Relaxed structures from a DFT study of the Os2Al3-type Ru2Al3(110) / 3.2 O atoms per nm² / Os2Al3-type Ru2Al3(110) junction

They can include metastable forms and reference structures, such as a clean host or a free molecule. Learned potentials proposed many of the starting structures, and made any amorphous part.

The stack (60 Al, 2 O and 40 Ru atoms), relaxed in r2SCAN under constraints:
102
Lattice="7.4671 0 0 2.5361 8.3256 0 0 0 35" pbc="T T F"
Ru 6.021 0.44 6.5
Al 3.284 1.274 6.5
Al 0.634 2.081 6.5
Al 5.451 2.888 6.5
Ru 2.714 3.722 6.5
Ru 7.289 4.603 6.5
Al 4.552 5.437 6.5
Al 1.902 6.244 6.5
Al 6.719 7.051 6.5
Ru 3.982 7.885 6.5
Al 0 0 8.676
Al 4.817 0.807 8.676
Ru 2.08 1.641 8.676
Ru 6.655 2.522 8.676
Al 3.918 3.356 8.676
Al 1.268 4.163 8.676
Al 6.085 4.97 8.676
Ru 3.348 5.804 8.676
Ru 7.923 6.685 8.676
Al 5.186 7.519 8.676
Ru 6.026 0.436 10.843
Al 3.271 1.275 10.837
Al 5.444 2.888 10.838
Ru 2.717 3.72 10.849
Ru 7.294 4.599 10.843
Al 4.539 5.438 10.837
Al 6.713 7.051 10.838
Ru 3.985 7.882 10.849
Al 8.096 2.082 10.854
Al 9.364 6.245 10.854
Al 7.465 0.011 13.02
Al 4.839 0.812 12.971
Ru 2.076 1.653 13.028
Ru 6.612 2.535 13.048
Al 3.939 3.347 13.033
Al 8.733 4.174 13.021
Al 6.107 4.975 12.971
Ru 3.344 5.816 13.028
Ru 7.88 6.698 13.048
Al 5.207 7.51 13.033
Al 3.37 1.041 15.061
Al 8.043 2.033 15.103
Al 4.638 5.204 15.061
Al 9.311 6.196 15.104
Ru 2.685 3.745 15.157
Ru 3.953 7.908 15.157
Ru 5.955 0.409 15.268
Ru 7.223 4.572 15.268
Al 5.482 2.807 15.4
Al 6.75 6.97 15.4
O 2.951 2.138 16.383
O 4.218 6.301 16.383
Al 8.687 4.107 17.368
Al 9.955 8.27 17.368
Ru 6.957 2.381 17.498
Ru 8.225 6.543 17.498
Ru 4.065 3.328 17.609
Ru 5.333 7.49 17.609
Al 4.861 0.731 17.663
Al 1.988 1.466 17.705
Al 6.129 4.894 17.663
Al 3.256 5.628 17.705
Ru 6.328 0.35 19.719
Ru 3.403 1.251 19.738
Al 5.481 2.892 19.746
Al 2.801 3.695 19.733
Ru 7.596 4.512 19.719
Ru 4.671 5.413 19.738
Al 6.749 7.055 19.746
Al 4.069 7.858 19.733
Al 0.641 2.093 19.795
Al 1.908 6.256 19.795
Al 4.844 0.801 21.912
Al 2.2 1.604 21.929
Ru 6.913 2.444 21.923
Ru 4.023 3.324 21.917
Al 1.295 4.155 21.928
Al 6.112 4.964 21.912
Al 3.468 5.767 21.929
Ru 8.181 6.607 21.923
Ru 5.291 7.487 21.917
Al 2.563 8.318 21.928
Ru 6.285 0.363 24.09
Ru 3.393 1.244 24.09
Al 0.656 2.078 24.09
Al 5.473 2.885 24.09
Al 2.823 3.692 24.09
Ru 7.553 4.526 24.09
Ru 4.661 5.407 24.09
Al 1.924 6.24 24.09
Al 6.741 7.048 24.09
Al 4.091 7.855 24.09
Al 4.839 0.803 26.266
Al 2.189 1.61 26.266
Ru 6.919 2.444 26.266
Ru 4.027 3.325 26.266
Al 1.29 4.159 26.266
Al 6.107 4.966 26.266
Al 3.457 5.773 26.266
Ru 8.187 6.607 26.266
Ru 5.295 7.488 26.266
Al 2.558 8.322 26.266

The stack (60 Al, 2 O and 40 Ru atoms), relaxed in r2SCAN under constraints:
102
Lattice="7.4671 0 0 2.5361 8.3256 0 0 0 35" pbc="T T F"
Ru 6.021 0.44 6.5
Al 3.284 1.274 6.5
Al 0.634 2.081 6.5
Al 5.451 2.888 6.5
Ru 2.714 3.722 6.5
Ru 7.289 4.603 6.5
Al 4.552 5.437 6.5
Al 1.902 6.244 6.5
Al 6.719 7.051 6.5
Ru 3.982 7.885 6.5
Al 0 0 8.676
Al 4.817 0.807 8.676
Ru 2.08 1.641 8.676
Ru 6.655 2.522 8.676
Al 3.918 3.356 8.676
Al 1.268 4.163 8.676
Al 6.085 4.97 8.676
Ru 3.348 5.804 8.676
Ru 7.923 6.685 8.676
Al 5.186 7.519 8.676
Ru 6.014 0.444 10.847
Al 3.285 1.276 10.835
Al 8.091 2.089 10.834
Al 4.554 5.438 10.84
Al 1.905 6.244 10.847
Al 6.715 7.053 10.825
Ru 3.985 7.89 10.836
Al 5.444 2.894 10.851
Ru 2.723 3.717 10.858
Ru 7.286 4.606 10.86
Al 4.849 0.796 13.008
Ru 2.051 1.64 13.023
Al 3.937 3.356 13.045
Al 8.726 4.182 13.025
Al 6.075 4.985 13.03
Ru 3.359 5.796 13.019
Ru 7.89 6.692 13.035
Al 5.193 7.511 12.993
Al 9.994 8.319 12.951
Ru 6.63 2.548 13.068
Al 3.241 1.477 15.088
Al 1.928 6.212 15.134
Ru 6.252 0.421 15.223
Al 8.107 2.201 15.173
Ru 2.678 3.811 15.205
Al 4.617 5.433 15.225
Ru 3.825 7.843 15.163
Al 5.524 2.991 15.291
Ru 7.274 4.651 15.299
Al 6.997 7.019 15.318
O 5.739 8.151 15.703
O 4.657 1.676 16.201
Al 1.309 4.251 17.383
Al 0.061 0.048 17.454
Ru 7.011 2.525 17.543
Ru 8.209 6.675 17.516
Ru 4.065 3.439 17.569
Al 3.376 5.842 17.564
Ru 5.218 7.54 17.578
Al 2.073 1.767 17.682
Al 6.148 5.045 17.657
Al 4.891 0.763 17.777
Ru 6.351 0.436 19.738
Ru 3.42 1.336 19.741
Al 5.5 2.978 19.746
Al 2.815 3.791 19.717
Ru 7.615 4.608 19.709
Ru 4.651 5.499 19.73
Al 6.738 7.106 19.745
Al 8.129 2.179 19.803
Al 1.946 6.327 19.758
Al 4.076 7.959 19.759
Al 0.041 0.079 21.94
Al 4.859 0.886 21.919
Al 2.21 1.694 21.935
Ru 6.925 2.535 21.923
Ru 4.031 3.409 21.913
Al 1.307 4.246 21.923
Al 6.12 5.051 21.899
Al 3.475 5.854 21.924
Ru 8.198 6.694 21.917
Ru 5.305 7.576 21.919
Ru 6.298 0.449 24.089
Ru 3.406 1.33 24.089
Al 0.668 2.164 24.089
Al 5.486 2.971 24.089
Al 2.836 3.778 24.089
Ru 7.566 4.612 24.089
Ru 4.674 5.493 24.089
Al 1.936 6.327 24.089
Al 6.754 7.134 24.089
Al 4.104 7.941 24.089
Al 0.034 0.083 26.265
Al 4.852 0.89 26.265
Al 2.202 1.697 26.265
Ru 6.932 2.531 26.265
Ru 4.04 3.412 26.265
Al 1.302 4.246 26.265
Al 6.12 5.053 26.265
Al 3.47 5.86 26.265
Ru 8.2 6.694 26.265
Ru 5.308 7.575 26.265

The stack (60 Al, 2 O and 40 Ru atoms), relaxed in r2SCAN under constraints:
102
Lattice="7.4671 0 0 2.5361 8.3256 0 0 0 35" pbc="T T F"
Ru 6.021 0.44 6.5
Al 3.284 1.274 6.5
Al 0.634 2.081 6.5
Al 5.451 2.888 6.5
Ru 2.714 3.722 6.5
Ru 7.289 4.603 6.5
Al 4.552 5.437 6.5
Al 1.902 6.244 6.5
Al 6.719 7.051 6.5
Ru 3.982 7.885 6.5
Al 0 0 8.676
Al 4.817 0.807 8.676
Ru 2.08 1.641 8.676
Ru 6.655 2.522 8.676
Al 3.918 3.356 8.676
Al 1.268 4.163 8.676
Al 6.085 4.97 8.676
Ru 3.348 5.804 8.676
Ru 7.923 6.685 8.676
Al 5.186 7.519 8.676
Al 3.293 1.287 10.824
Al 8.094 2.079 10.83
Al 5.464 2.901 10.84
Ru 2.714 3.73 10.838
Al 1.907 6.259 10.837
Ru 4.021 7.88 10.849
Ru 5.998 0.447 10.855
Ru 7.305 4.6 10.854
Al 4.55 5.435 10.852
Al 6.705 7.046 10.868
Al 2.556 8.295 12.837
Al 4.717 0.768 13.011
Ru 2.044 1.657 12.998
Al 3.902 3.341 12.972
Al 8.723 4.175 13.015
Al 6.051 4.976 13.025
Ru 6.598 2.473 13.088
Ru 3.337 5.81 13.054
Ru 7.928 6.645 13.058
Al 5.135 7.518 13.132
Al 6.188 0.434 15.118
Al 0.762 2.351 15.111
Al 5.334 3.133 15.111
Al 3.108 1.269 15.225
Ru 2.82 3.761 15.219
Ru 7.262 4.67 15.245
Ru 6.69 7.412 15.224
Ru 3.645 8.064 15.244
Al 4.636 5.683 15.263
Al 1.896 6.148 15.273
O 5.726 1.756 16.302
Ru 8.57 4.266 17.448
Al 5.13 7.564 17.363
Al 4.64 0.767 17.46
Ru 1.958 1.701 17.461
Al 3.612 3.499 17.521
Al 6.053 5.089 17.496
Ru 3.304 5.903 17.489
Ru 7.911 6.766 17.488
Al 6.881 2.482 17.581
Al 2.567 8.219 17.652
O 5.358 3.416 17.919
Ru 6.028 0.64 19.602
Al 3.295 1.436 19.679
Ru 2.671 3.878 19.745
Ru 7.337 4.792 19.714
Al 4.537 5.608 19.73
Al 9.378 6.41 19.738
Al 6.693 7.217 19.686
Ru 4.035 8.019 19.685
Al 5.39 3.087 19.779
Al 0.688 2.217 19.864
Al 7.475 0.153 21.884
Al 4.821 0.965 21.883
Ru 2.106 1.782 21.901
Ru 6.651 2.68 21.894
Al 3.91 3.519 21.921
Al 8.731 4.325 21.923
Al 6.082 5.129 21.896
Ru 3.342 5.967 21.897
Ru 7.909 6.856 21.89
Al 5.203 7.665 21.902
Ru 6.024 0.6 24.067
Al 3.287 1.434 24.067
Al 8.105 2.241 24.067
Al 5.455 3.048 24.067
Ru 2.718 3.882 24.067
Ru 7.293 4.763 24.067
Al 4.555 5.596 24.067
Al 9.373 6.403 24.067
Al 6.723 7.211 24.067
Ru 3.986 8.044 24.067
Al 7.471 0.159 26.242
Al 4.821 0.966 26.242
Ru 2.084 1.8 26.242
Ru 6.659 2.681 26.242
Al 3.921 3.515 26.242
Al 8.739 4.322 26.242
Al 6.089 5.129 26.242
Ru 3.352 5.963 26.242
Ru 7.927 6.844 26.242
Al 5.189 7.678 26.242

One of the parted halves (36 Al, 2 O and 24 Ru atoms), relaxed in r2SCAN with the first 20 atoms held:
62
Lattice="7.4671 0 0 2.5361 8.3256 0 0 0 35" pbc="T T F"
Ru 6.021 0.44 6.5
Al 3.284 1.274 6.5
Al 0.634 2.081 6.5
Al 5.451 2.888 6.5
Ru 2.714 3.722 6.5
Ru 7.289 4.603 6.5
Al 4.552 5.437 6.5
Al 1.902 6.244 6.5
Al 6.719 7.051 6.5
Ru 3.982 7.885 6.5
Al 0 0 8.676
Al 4.817 0.807 8.676
Ru 2.08 1.641 8.676
Ru 6.655 2.522 8.676
Al 3.918 3.356 8.676
Al 1.268 4.163 8.676
Al 6.085 4.97 8.676
Ru 3.348 5.804 8.676
Ru 7.923 6.685 8.676
Al 5.186 7.519 8.676
Ru 6.022 0.44 10.842
Al 3.28 1.276 10.839
Al 8.1 2.085 10.849
Al 5.453 2.887 10.847
Ru 2.719 3.72 10.849
Ru 7.285 4.602 10.846
Al 4.557 5.433 10.84
Al 6.718 7.051 10.832
Ru 3.983 7.884 10.843
Al 1.905 6.238 10.851
Al 4.816 0.808 12.999
Ru 2.089 1.639 13.023
Ru 6.645 2.532 13.034
Al 3.925 3.352 13.028
Al 6.076 4.969 13.033
Ru 3.374 5.789 13.023
Ru 7.904 6.678 13.005
Al 5.197 7.512 13.008
Al 2.547 8.315 13.028
Al 8.724 4.167 13.055
Ru 6.013 0.437 15.141
Al 9.352 6.228 15.08
Al 3.293 1.267 15.178
Al 0.641 2.065 15.155
Al 5.435 2.881 15.228
Ru 2.744 3.72 15.22
Al 6.719 7.074 15.206
Ru 4.036 7.846 15.201
Ru 7.21 4.632 15.275
Al 4.59 5.432 15.252
Al 7.478 0.043 17.256
Ru 2.088 1.575 17.319
Ru 6.739 2.456 17.287
Al 8.692 4.035 17.286
Ru 3.142 5.89 17.278
Ru 8.083 6.734 17.293
Al 4.804 0.814 17.358
Al 3.883 3.221 17.475
Al 5.134 7.496 17.56
Al 6.079 4.781 17.848
O 4.379 4.61 18.419
O 6.309 6.442 18.391

One of the parted halves (24 Al and 16 Ru atoms), relaxed in r2SCAN with the first 20 atoms held:
40
Lattice="7.4671 0 0 2.5361 8.3256 0 0 0 35" pbc="T T F"
Ru 5.992 0.455 24.007
Al 3.255 1.289 24.007
Al 8.072 2.096 24.007
Al 5.422 2.903 24.007
Ru 2.685 3.737 24.007
Ru 7.26 4.618 24.007
Al 4.523 5.451 24.007
Al 9.34 6.258 24.007
Al 6.69 7.066 24.007
Ru 3.953 7.899 24.007
Al 7.438 0.014 26.183
Al 4.788 0.821 26.183
Ru 2.051 1.655 26.183
Ru 6.626 2.536 26.183
Al 3.889 3.37 26.183
Al 8.706 4.177 26.183
Al 6.056 4.984 26.183
Ru 3.319 5.818 26.183
Ru 7.894 6.699 26.183
Al 5.157 7.533 26.183
Al 3.308 1.271 19.597
Al 5.368 2.918 19.594
Al 4.575 5.433 19.597
Al 6.635 7.08 19.596
Ru 6.007 0.449 19.71
Ru 2.663 3.741 19.71
Ru 7.278 4.611 19.711
Ru 3.934 7.902 19.71
Al 8.07 2.092 19.77
Al 9.34 6.259 19.771
Al 7.437 0.013 21.84
Al 4.78 0.823 21.829
Al 3.896 3.367 21.828
Al 8.706 4.176 21.842
Al 6.048 4.986 21.829
Al 5.164 7.53 21.829
Ru 2.074 1.648 21.857
Ru 6.602 2.542 21.857
Ru 3.343 5.81 21.856
Ru 7.87 6.705 21.857

One of the parted halves (36 Al and 24 Ru atoms), relaxed in r2SCAN with the first 20 atoms held:
60
Lattice="7.4671 0 0 2.5361 8.3256 0 0 0 35" pbc="T T F"
Ru 6.021 0.44 6.5
Al 3.284 1.274 6.5
Al 0.634 2.081 6.5
Al 5.451 2.888 6.5
Ru 2.714 3.722 6.5
Ru 7.289 4.603 6.5
Al 4.552 5.437 6.5
Al 1.902 6.244 6.5
Al 6.719 7.051 6.5
Ru 3.982 7.885 6.5
Al 0 0 8.676
Al 4.817 0.807 8.676
Ru 2.08 1.641 8.676
Ru 6.655 2.522 8.676
Al 3.918 3.356 8.676
Al 1.268 4.163 8.676
Al 6.085 4.97 8.676
Ru 3.348 5.804 8.676
Ru 7.923 6.685 8.676
Al 5.186 7.519 8.676
Ru 6.018 0.443 10.842
Al 3.282 1.276 10.845
Al 5.452 2.89 10.845
Ru 2.717 3.723 10.842
Ru 7.286 4.605 10.842
Al 4.55 5.439 10.845
Al 6.721 7.052 10.845
Ru 3.985 7.886 10.842
Al 8.101 2.083 10.85
Al 1.902 6.246 10.85
Al 7.467 0.003 13.031
Al 4.813 0.811 13.015
Ru 2.087 1.642 13.022
Ru 6.647 2.527 13.022
Al 3.921 3.357 13.015
Al 8.735 4.165 13.031
Al 6.081 4.974 13.015
Ru 3.355 5.804 13.022
Ru 7.915 6.689 13.022
Al 5.189 7.52 13.015
Ru 5.996 0.451 15.184
Al 3.291 1.275 15.203
Al 8.1 2.084 15.193
Al 5.443 2.895 15.203
Ru 2.737 3.718 15.184
Ru 7.264 4.614 15.184
Al 4.559 5.437 15.204
Al 9.368 6.247 15.194
Al 6.711 7.057 15.203
Ru 4.006 7.88 15.184
Al 7.466 0.003 17.268
Ru 2.065 1.649 17.328
Ru 6.667 2.521 17.327
Al 8.734 4.167 17.267
Ru 3.334 5.812 17.328
Ru 7.934 6.684 17.327
Al 4.763 0.827 17.433
Al 3.97 3.343 17.433
Al 6.031 4.989 17.432
Al 5.238 7.506 17.433

One of the parted halves (24 Al, 2 O and 16 Ru atoms), relaxed in r2SCAN with the first 20 atoms held:
42
Lattice="7.4671 0 0 2.5361 8.3256 0 0 0 35" pbc="T T F"
Ru 5.992 0.455 24.007
Al 3.255 1.289 24.007
Al 8.072 2.096 24.007
Al 5.422 2.903 24.007
Ru 2.685 3.737 24.007
Ru 7.26 4.618 24.007
Al 4.523 5.451 24.007
Al 9.34 6.258 24.007
Al 6.69 7.066 24.007
Ru 3.953 7.899 24.007
Al 7.438 0.014 26.183
Al 4.788 0.821 26.183
Ru 2.051 1.655 26.183
Ru 6.626 2.536 26.183
Al 3.889 3.37 26.183
Al 8.706 4.177 26.183
Al 6.056 4.984 26.183
Ru 3.319 5.818 26.183
Ru 7.894 6.699 26.183
Al 5.157 7.533 26.183
O 8.061 6.254 18.471
O 5.63 8.232 18.63
Al 6.812 7.143 19.389
Al 3.328 1.403 19.544
Al 5.439 2.915 19.62
Ru 2.692 3.766 19.723
Ru 7.242 4.657 19.714
Al 4.594 5.422 19.657
Al 1.933 6.227 19.679
Ru 3.841 7.859 19.721
Ru 6.224 0.516 19.787
Al 8.107 2.238 19.807
Al 4.782 0.827 21.797
Ru 2.092 1.619 21.816
Al 3.892 3.368 21.841
Al 8.702 4.176 21.848
Ru 7.834 6.71 21.798
Al 5.181 7.497 21.809
Al 7.436 0.015 21.926
Ru 6.616 2.547 21.875
Al 6.046 4.963 21.861
Ru 3.327 5.819 21.864

One of the parted halves (30 Al and 20 Ru atoms), relaxed in r2SCAN with the first 20 atoms held:
50
Lattice="7.4671 0 0 2.5361 8.3256 0 0 0 35" pbc="T T F"
Ru 6.021 0.44 6.5
Al 3.284 1.274 6.5
Al 0.634 2.081 6.5
Al 5.451 2.888 6.5
Ru 2.714 3.722 6.5
Ru 7.289 4.603 6.5
Al 4.552 5.437 6.5
Al 1.902 6.244 6.5
Al 6.719 7.051 6.5
Ru 3.982 7.885 6.5
Al 0 0 8.676
Al 4.817 0.807 8.676
Ru 2.08 1.641 8.676
Ru 6.655 2.522 8.676
Al 3.918 3.356 8.676
Al 1.268 4.163 8.676
Al 6.085 4.97 8.676
Ru 3.348 5.804 8.676
Ru 7.923 6.685 8.676
Al 5.186 7.519 8.676
Ru 6.015 0.444 10.845
Al 3.287 1.275 10.841
Al 5.448 2.891 10.84
Ru 2.72 3.722 10.845
Ru 7.283 4.607 10.845
Al 4.555 5.438 10.841
Al 6.716 7.054 10.841
Ru 3.988 7.885 10.845
Al 8.1 2.083 10.856
Al 1.902 6.246 10.856
Al 7.467 0.003 13.017
Al 4.809 0.813 13.031
Ru 2.107 1.636 13.009
Ru 6.628 2.533 13.009
Al 3.927 3.356 13.029
Al 8.735 4.166 13.016
Al 6.077 4.976 13.03
Ru 3.375 5.799 13.008
Ru 7.896 6.697 13.009
Al 5.195 7.519 13.03
Al 8.102 2.086 15.091
Al 9.369 6.247 15.091
Ru 6.04 0.438 15.155
Ru 2.698 3.732 15.152
Ru 7.306 4.602 15.154
Ru 3.964 7.895 15.154
Al 3.338 1.261 15.26
Al 5.397 2.909 15.259
Al 4.607 5.425 15.259
Al 6.666 7.072 15.26

One of the parted halves (30 Al, 2 O and 20 Ru atoms), relaxed in r2SCAN with the first 20 atoms held:
52
Lattice="7.4671 0 0 2.5361 8.3256 0 0 0 35" pbc="T T F"
Ru 5.992 0.455 24.007
Al 3.255 1.289 24.007
Al 8.072 2.096 24.007
Al 5.422 2.903 24.007
Ru 2.685 3.737 24.007
Ru 7.26 4.618 24.007
Al 4.523 5.451 24.007
Al 9.34 6.258 24.007
Al 6.69 7.066 24.007
Ru 3.953 7.899 24.007
Al 7.438 0.014 26.183
Al 4.788 0.821 26.183
Ru 2.051 1.655 26.183
Ru 6.626 2.536 26.183
Al 3.889 3.37 26.183
Al 8.706 4.177 26.183
Al 6.056 4.984 26.183
Ru 3.319 5.818 26.183
Ru 7.894 6.699 26.183
Al 5.157 7.533 26.183
O 3.079 0.464 16.436
O 5.014 2.295 16.464
Al 4.78 0.634 17.005
Al 3.841 3.351 17.297
Al 5.123 7.4 17.383
Al 6.045 4.995 17.498
Ru 3.322 5.756 17.536
Ru 1.845 1.745 17.58
Ru 6.788 2.587 17.563
Al 8.717 4.222 17.601
Ru 7.983 6.636 17.57
Al 9.931 8.219 17.575
Ru 5.911 0.487 19.586
Al 3.293 1.285 19.603
Al 5.422 2.928 19.647
Al 6.674 7.059 19.629
Ru 3.985 7.899 19.64
Ru 2.74 3.7 19.656
Ru 7.251 4.616 19.716
Al 4.531 5.447 19.676
Al 9.345 6.245 19.705
Al 8.055 2.08 19.776
Al 7.427 0.018 21.807
Al 4.78 0.822 21.826
Ru 2.074 1.643 21.836
Al 3.897 3.366 21.846
Al 8.716 4.171 21.83
Ru 3.328 5.818 21.836
Ru 7.883 6.711 21.828
Al 5.162 7.532 21.833
Ru 6.609 2.531 21.851
Al 6.056 4.987 21.855

One of the parted halves (30 Al, 2 O and 20 Ru atoms), relaxed in r2SCAN with the first 20 atoms held:
52
Lattice="7.4671 0 0 2.5361 8.3256 0 0 0 35" pbc="T T F"
Ru 6.021 0.44 6.5
Al 3.284 1.274 6.5
Al 0.634 2.081 6.5
Al 5.451 2.888 6.5
Ru 2.714 3.722 6.5
Ru 7.289 4.603 6.5
Al 4.552 5.437 6.5
Al 1.902 6.244 6.5
Al 6.719 7.051 6.5
Ru 3.982 7.885 6.5
Al 0 0 8.676
Al 4.817 0.807 8.676
Ru 2.08 1.641 8.676
Ru 6.655 2.522 8.676
Al 3.918 3.356 8.676
Al 1.268 4.163 8.676
Al 6.085 4.97 8.676
Ru 3.348 5.804 8.676
Ru 7.923 6.685 8.676
Al 5.186 7.519 8.676
Ru 6.017 0.45 10.847
Al 3.281 1.276 10.85
Al 5.453 2.888 10.85
Ru 2.718 3.713 10.847
Ru 7.284 4.602 10.844
Al 4.554 5.433 10.832
Al 1.902 6.244 10.849
Al 6.717 7.056 10.832
Ru 3.987 7.887 10.843
Al 0.634 2.082 10.863
Al 4.793 0.814 13.025
Ru 2.107 1.629 13.042
Ru 6.626 2.535 13.043
Al 3.941 3.35 13.025
Al 1.278 4.172 13.02
Al 6.089 4.982 13.017
Ru 3.373 5.785 12.992
Ru 7.897 6.705 12.992
Al 5.181 7.508 13.017
Al 9.992 8.318 13.02
Al 1.901 6.243 15.026
Ru 7.329 4.61 15.124
Ru 3.939 7.879 15.124
Ru 5.962 0.405 15.16
Ru 2.77 3.754 15.16
Al 4.571 5.471 15.214
Al 6.696 7.015 15.214
Al 3.384 1.217 15.317
Al 8.099 2.081 15.289
Al 5.35 2.942 15.318
O 1.922 1.405 16.324
O 6.815 2.768 16.324

One of the parted halves (30 Al and 20 Ru atoms), relaxed in r2SCAN with the first 20 atoms held:
50
Lattice="7.4671 0 0 2.5361 8.3256 0 0 0 35" pbc="T T F"
Ru 5.992 0.455 24.007
Al 3.255 1.289 24.007
Al 8.072 2.096 24.007
Al 5.422 2.903 24.007
Ru 2.685 3.737 24.007
Ru 7.26 4.618 24.007
Al 4.523 5.451 24.007
Al 9.34 6.258 24.007
Al 6.69 7.066 24.007
Ru 3.953 7.899 24.007
Al 7.438 0.014 26.183
Al 4.788 0.821 26.183
Ru 2.051 1.655 26.183
Ru 6.626 2.536 26.183
Al 3.889 3.37 26.183
Al 8.706 4.177 26.183
Al 6.056 4.984 26.183
Ru 3.319 5.818 26.183
Ru 7.894 6.699 26.183
Al 5.157 7.533 26.183
Al 4.735 0.835 17.424
Al 3.943 3.349 17.424
Al 6.002 4.997 17.424
Al 5.212 7.513 17.425
Ru 2.032 1.657 17.529
Ru 6.645 2.527 17.531
Ru 3.303 5.82 17.528
Ru 7.91 6.69 17.529
Al 7.438 0.009 17.594
Al 8.707 4.176 17.593
Ru 5.965 0.46 19.675
Al 3.264 1.283 19.652
Al 8.073 2.093 19.667
Al 5.414 2.903 19.654
Ru 2.713 3.726 19.674
Ru 7.234 4.623 19.675
Al 4.532 5.446 19.653
Al 9.34 6.256 19.666
Al 6.682 7.066 19.654
Ru 3.981 7.889 19.675
Al 7.438 0.013 21.827
Al 4.785 0.821 21.842
Ru 2.058 1.652 21.838
Ru 6.621 2.536 21.838
Al 3.892 3.368 21.842
Al 8.707 4.176 21.826
Al 6.054 4.983 21.842
Ru 3.325 5.815 21.838
Ru 7.888 6.699 21.838
Al 5.16 7.53 21.842

One of the parted halves (30 Al, 1 O and 20 Ru atoms), relaxed in r2SCAN with the first 20 atoms held:
51
Lattice="7.4671 0 0 2.5361 8.3256 0 0 0 35" pbc="T T F"
Ru 6.021 0.44 6.5
Al 3.284 1.274 6.5
Al 0.634 2.081 6.5
Al 5.451 2.888 6.5
Ru 2.714 3.722 6.5
Ru 7.289 4.603 6.5
Al 4.552 5.437 6.5
Al 1.902 6.244 6.5
Al 6.719 7.051 6.5
Ru 3.982 7.885 6.5
Al 0 0 8.676
Al 4.817 0.807 8.676
Ru 2.08 1.641 8.676
Ru 6.655 2.522 8.676
Al 3.918 3.356 8.676
Al 1.268 4.163 8.676
Al 6.085 4.97 8.676
Ru 3.348 5.804 8.676
Ru 7.923 6.685 8.676
Al 5.186 7.519 8.676
Al 3.287 1.267 10.841
Ru 2.733 3.714 10.846
Ru 7.274 4.6 10.841
Al 4.556 5.434 10.838
Al 6.72 7.048 10.837
Ru 3.981 7.878 10.843
Ru 6.012 0.447 10.855
Al 8.095 2.082 10.855
Al 5.438 2.89 10.855
Al 1.908 6.236 10.861
Al 1.271 4.153 12.935
Al 4.804 0.801 13.038
Ru 2.087 1.626 12.996
Al 6.067 4.993 13.034
Ru 3.405 5.772 13.037
Ru 7.907 6.683 12.997
Al 5.187 7.523 13.008
Al 2.535 8.312 13.007
Ru 6.609 2.55 13.057
Al 3.923 3.337 13.081
Al 0.607 1.977 15.099
Ru 2.507 3.74 15.107
Ru 7.39 4.646 15.14
Al 9.359 6.294 15.103
Ru 6.044 0.41 15.154
Al 6.643 7.106 15.219
Ru 3.982 7.845 15.156
Al 3.266 1.287 15.263
Al 5.411 2.778 15.337
Al 4.454 5.425 15.398
O 5.586 4.303 16.216

One of the parted halves (30 Al, 1 O and 20 Ru atoms), relaxed in r2SCAN with the first 20 atoms held:
51
Lattice="7.4671 0 0 2.5361 8.3256 0 0 0 35" pbc="T T F"
Ru 5.992 0.455 24.007
Al 3.255 1.289 24.007
Al 8.072 2.096 24.007
Al 5.422 2.903 24.007
Ru 2.685 3.737 24.007
Ru 7.26 4.618 24.007
Al 4.523 5.451 24.007
Al 9.34 6.258 24.007
Al 6.69 7.066 24.007
Ru 3.953 7.899 24.007
Al 7.438 0.014 26.183
Al 4.788 0.821 26.183
Ru 2.051 1.655 26.183
Ru 6.626 2.536 26.183
Al 3.889 3.37 26.183
Al 8.706 4.177 26.183
Al 6.056 4.984 26.183
Ru 3.319 5.818 26.183
Ru 7.894 6.699 26.183
Al 5.157 7.533 26.183
O 6.192 6.404 16.469
Al 6.016 4.878 17.346
Al 5.058 7.524 17.285
Al 3.871 3.387 17.42
Al 4.711 0.88 17.464
Ru 2.05 1.618 17.528
Ru 6.649 2.51 17.529
Ru 7.995 6.746 17.544
Al 7.428 0.067 17.579
Al 8.679 4.076 17.584
Ru 3.112 5.839 17.577
Al 5.408 2.898 19.645
Ru 7.214 4.648 19.627
Al 4.527 5.436 19.602
Ru 4.01 7.871 19.647
Ru 5.975 0.456 19.686
Al 3.256 1.294 19.675
Al 8.07 2.084 19.676
Ru 2.692 3.724 19.687
Al 9.343 6.251 19.748
Al 6.672 7.091 19.651
Al 7.444 0.008 21.822
Al 4.789 0.82 21.846
Ru 2.05 1.65 21.84
Ru 6.617 2.544 21.829
Al 3.892 3.364 21.843
Al 8.7 4.179 21.828
Al 6.043 4.987 21.829
Ru 3.338 5.811 21.837
Ru 7.879 6.697 21.843
Al 5.161 7.532 21.845
